Relaxed surfaces of In3NaSe3 (Pnnm)

Miller indices refer to the conventional cell with roughly a = 15.0 Å, b = 12.3 Å, c = 4.1 Å. A slab's termination, or an adsorbate's site, needn't be the most stable one. Unless it was free, the lattice is the bulk crystal's, which may come from another functional.

A (100) slab (12 In, 4 Na and 12 Se atoms), relaxed in r2SCAN+rVV10:
28
Lattice="4.0543 0 0 0 12.3279 0 0 0 32.2301" pbc="T T F"
Se 2.027 4.262 7.387
Na 2.027 1.576 8.197
In 0 4.459 9.01
Se 0 1.896 10.127
In 0 5.698 11.481
Se 0 10.38 11.898
In 2.027 1.84 11.974
Se 2.027 4.381 12.773
In 0 8.031 13.042
In 2.027 11.652 13.176
Se 0 1.794 14.886
Se 2.027 7.855 14.864
Na 0 4.662 14.982
In 2.027 10.535 15.693
In 2.027 1.793 16.537
Na 0 7.665 17.248
Se 0 10.534 17.344
Se 2.027 4.473 17.366
In 2.027 0.676 19.054
In 0 4.297 19.188
Se 2.027 7.947 19.458
Se 0 1.948 20.333
In 2.027 10.488 20.256
In 0 6.63 20.749
Se 0 10.432 22.103
In 0 7.869 23.22
Na 2.027 10.752 24.033
Se 2.027 8.066 24.843

A (010) slab (12 In, 4 Na and 12 Se atoms), relaxed in r2SCAN+rVV10 with the first 8 atoms held:
28
Lattice="4.0543 0 0 0 14.9444 0 0 0 26.1007" pbc="T T F"
In 0 4.326 12.106
Se 2.027 1.233 12.176
Se 2.027 10.851 12.21
In 0 14.529 12.185
Se 2.027 6.177 12.272
Na 0 8.65 12.527
In 0 12.159 13.574
In 0 2.786 14.435
In 2.027 9.642 7.489
In 2.027 4.514 7.971
Na 2.027 1.131 9.359
Se 0 3.414 9.589
In 2.027 6.89 9.601
Se 0 8.727 9.563
In 2.027 11.818 9.604
Se 0 13.728 9.633
Se 2.027 8.607 15.447
Se 2.027 4.373 15.494
Na 0 6.393 15.47
In 0 10.448 15.807
In 0 0.809 16.391
Se 2.027 14.096 16.531
In 2.027 4.025 18.08
In 2.027 8.089 18.151
Se 0 6.234 18.521
Se 0 10.176 18.458
Na 2.027 12.24 18.615
Se 0 2.353 18.672

A (111) slab (36 In, 12 Na and 36 Se atoms), relaxed in r2SCAN+rVV10 with the first 32 atoms held:
84
Lattice="12.9775 0 0 1.2666 15.4327 0 0 0 26.9655" pbc="T T F"
Se 2.972 12.021 11.318
In 8.925 4.522 11.407
In 5.319 10.911 11.829
Se 11.273 3.412 11.918
Se 4.784 4.104 12.097
In 11.807 12.054 12.123
In 2.362 7.977 12.272
Na 8.526 8.742 12.359
In 1.042 10.38 12.443
Se 1.646 1.119 12.465
Se 8.225 1.051 12.479
In 7.531 12.221 12.918
In 4.127 0.064 13.036
Se 11.241 8.572 13.237
Na 10.94 0.775 13.33
Se 4.843 8.625 13.282
Na 2.037 13.696 13.636
Se 8.135 5.846 13.684
Se 1.737 5.899 13.728
In 8.851 14.408 13.93
In 5.446 2.251 14.048
In 11.935 4.091 14.522
Se 4.752 13.42 14.487
Se 11.332 13.352 14.5
Na 4.452 5.73 14.606
In 10.615 6.495 14.693
In 1.17 2.418 14.842
Se 8.194 10.368 14.869
Se 1.705 11.06 15.047
In 7.659 3.561 15.137
Se 10.006 2.451 15.648
In 4.052 9.95 15.558
Se 10.532 11.981 7.214
Se 4.174 13.271 7.44
Se 9.511 1.659 8.519
In 2.434 11.732 8.531
In 12.657 11.97 8.605
In 6.294 12.389 8.579
Na 9.935 9.49 8.688
Se 2.729 2.109 8.829
In 3.397 9.191 8.967
In 8.975 12.995 9.056
Se 12.782 9.371 9.462
Se 6.046 9.82 9.49
In 5.061 1.583 9.728
Na 12.117 1.689 9.732
Na 3.468 14.79 9.895
In 7.594 2.631 9.981
Se 3.203 6.879 10.007
Se 9.242 6.893 10.146
In 10.243 15.144 10.172
Se 12.702 14.101 10.601
Se 6.206 14.552 10.743
In 11.737 7.442 10.861
Na 5.924 6.643 10.991
In 2.442 3.414 11.101
Se 9.467 11.288 11.138
In 13.315 5.2 11.316
In 12.64 9.271 15.649
Se 3.51 3.183 15.827
In 10.535 11.057 15.865
Na 7.054 7.828 15.974
In 1.241 7.029 16.104
Se 8.038 15.352 16.223
Se 0.276 0.371 16.364
Se 3.736 7.579 16.82
In 4.001 14.761 16.794
Se 9.774 7.593 16.959
In 5.384 11.841 16.985
Na 10.776 15.114 17.071
Na 13.838 12.783 17.233
In 7.916 12.888 17.238
Se 6.932 4.651 17.476
Se 13.173 5.101 17.504
In 4.003 1.476 17.91
In 9.58 5.28 17.999
Se 10.249 12.362 18.137
Na 3.043 4.981 18.277
In 6.684 2.083 18.387
In 0.32 2.501 18.361
In 10.544 2.74 18.434
Se 3.466 12.813 18.447
Se 8.803 1.201 19.526
Se 2.445 2.49 19.751
